Relaxed surfaces of In7AlSb8 (F-43m)

Miller indices refer to the conventional cell with roughly a = 13.2 Å. A slab's termination, or an adsorbate's site, needn't be the most stable one. Unless it was free, the lattice is the bulk crystal's, which may come from another functional.

A (331) slab (4 Al, 28 In and 32 Sb atoms), relaxed in r2SCAN+rVV10 with the first 25 atoms held:
64
Lattice="9.1546 0 0 4.5773 19.952 0 0 0 25.1137" pbc="T T F"
Sb 2.211 6.879 10.506
Sb 6.944 6.879 10.506
Sb 9.155 16.802 10.519
Sb 4.577 16.766 10.607
In 4.577 2.11 11.63
In 9.155 2.1 11.632
In 6.873 12.078 11.639
In 11.436 12.078 11.639
Sb 9.155 10.43 11.94
Sb 2.289 0.525 12.003
Sb 6.865 0.525 12.003
Sb 4.577 10.501 12.003
In 2.296 5.774 13.11
In 6.859 5.774 13.11
In 9.155 15.742 13.119
Al 4.577 15.752 13.117
Sb 9.155 4.201 13.489
Sb 6.788 14.23 13.476
Sb 11.521 14.23 13.476
Sb 4.577 4.165 13.577
In 4.577 9.451 14.602
In 9.155 9.461 14.6
In 6.859 19.429 14.609
In 11.45 19.429 14.609
Sb 4.577 17.78 14.91
Sb 4.577 8.889 7.192
Sb 7.004 19.057 7.253
Sb 11.305 19.057 7.253
Sb 9.155 8.835 7.428
In 9.155 0.459 7.605
In 6.859 10.389 7.668
In 11.45 10.389 7.668
Al 4.577 0.565 7.753
Sb 4.577 3.002 8.823
Sb 9.155 2.99 8.823
Sb 6.874 12.945 8.816
Sb 11.436 12.945 8.816
In 2.27 4.561 9.029
In 6.885 4.561 9.029
In 9.155 14.514 9.019
In 4.577 14.464 9.11
In 4.577 8.439 10.047
Al 9.155 8.42 10.098
In 6.859 18.416 10.059
In 11.451 18.416 10.059
Sb 2.285 7.867 14.923
Sb 6.869 7.867 14.923
Sb 9.155 17.845 14.914
Al 4.577 2.877 16.029
In 9.155 2.893 16.131
In 6.85 12.906 16.104
In 11.46 12.906 16.104
Sb 2.387 1.423 16.601
Sb 6.768 1.423 16.601
Sb 9.155 11.356 16.636
Sb 4.577 11.319 16.671
In 2.284 5.997 17.044
In 6.871 5.997 17.044
In 4.577 16.015 17.117
In 9.155 16.049 17.093
Sb 4.577 4.75 17.993
Sb 9.155 4.931 18.186
Sb 6.877 14.902 18.187
Sb 11.432 14.902 18.187

A (110) slab (2 Al, 14 In and 16 Sb atoms), relaxed in RPBE with the first 16 atoms held:
32
Lattice="9.4194 0 0 0 13.3211 0 0 0 21.4911" pbc="T T F"
Sb 0 8.265 9.438
Sb 0 1.665 9.524
In 2.359 3.33 9.521
In 7.061 3.33 9.521
Sb 4.71 8.325 9.525
In 2.351 9.991 9.529
In 7.068 9.991 9.529
Sb 4.71 1.604 9.611
Al 4.71 0 11.88
Sb 2.355 4.996 11.88
Sb 7.064 4.996 11.88
In 0 6.666 11.88
In 4.71 6.661 11.88
Sb 2.441 11.717 11.88
Sb 6.978 11.717 11.88
In 0 13.316 11.88
Sb 2.354 11.336 6.915
Sb 7.065 11.336 6.915
Sb 2.225 4.792 6.984
Sb 7.195 4.792 6.984
In 4.71 6.114 7.695
In 0 12.767 7.7
In 4.71 12.756 7.722
Al 0 6.102 7.831
In 2.354 2.734 13.644
In 7.066 2.734 13.644
In 2.39 9.484 13.683
In 7.03 9.484 13.683
Sb 4.71 1.23 14.32
Sb 0 8.087 14.44
Sb 0 1.342 14.491
Sb 4.71 8.015 14.488

A (110) slab with N added as an adsorbate (2 Al, 14 In, 1 N and 16 Sb atoms), relaxed in RPBE with the first 16 atoms held:
33
Lattice="9.4194 0 0 0 13.3211 0 0 0 21.4911" pbc="T T F"
Sb 0 1.342 5.75
Sb 4.71 8.015 5.753
Sb 0 8.087 5.801
Sb 4.71 1.23 5.921
In 2.354 2.734 6.597
In 7.066 2.734 6.597
In 2.39 9.484 6.558
In 7.03 9.484 6.558
Al 4.71 0 8.361
Sb 2.355 4.996 8.361
Sb 7.064 4.996 8.361
In 0 6.666 8.361
In 4.71 6.661 8.361
Sb 2.441 11.717 8.361
Sb 6.978 11.717 8.361
In 0 13.316 8.361
Sb 4.597 1.568 10.577
Sb 9.302 1.71 10.718
Sb 0.107 8.406 10.686
Sb 4.796 8.384 10.705
In 2.271 3.352 10.794
In 6.865 3.38 10.833
In 2.449 10.123 10.822
In 7.145 10.116 10.848
In 4.584 6.157 12.469
Al 0.338 6.469 12.506
In 4.687 12.813 12.55
In 9.414 12.858 12.58
Sb 2.244 4.797 13.353
N 8.342 5.866 13.363
Sb 2.338 11.421 13.433
Sb 7.06 11.442 13.434
Sb 6.874 4.587 13.545

A (110) slab (2 Al, 14 In and 16 Sb atoms), relaxed in RPBE with the first 16 atoms held:
32
Lattice="9.4194 0 0 0 13.3211 0 0 0 21.4911" pbc="T T F"
Sb 0 1.342 5.75
Sb 4.71 8.015 5.753
Sb 0 8.087 5.801
Sb 4.71 1.23 5.921
In 2.354 2.734 6.597
In 7.066 2.734 6.597
In 2.39 9.484 6.558
In 7.03 9.484 6.558
Al 4.71 0 8.361
Sb 2.355 4.996 8.361
Sb 7.064 4.996 8.361
In 0 6.666 8.361
In 4.71 6.661 8.361
Sb 2.441 11.717 8.361
Sb 6.978 11.717 8.361
In 0 13.316 8.361
Sb 4.721 1.615 10.599
Sb 0.012 1.666 10.727
Sb 4.715 8.37 10.705
In 2.37 3.366 10.799
In 7.075 3.364 10.797
Sb 0.008 8.309 10.771
In 2.358 10.069 10.817
In 7.073 10.067 10.816
Al 0.019 6.168 12.409
In 4.727 6.182 12.545
In 4.719 12.825 12.548
In 0.007 12.82 12.6
Sb 2.247 4.869 13.296
Sb 7.209 4.87 13.292
Sb 2.371 11.412 13.412
Sb 7.066 11.409 13.412
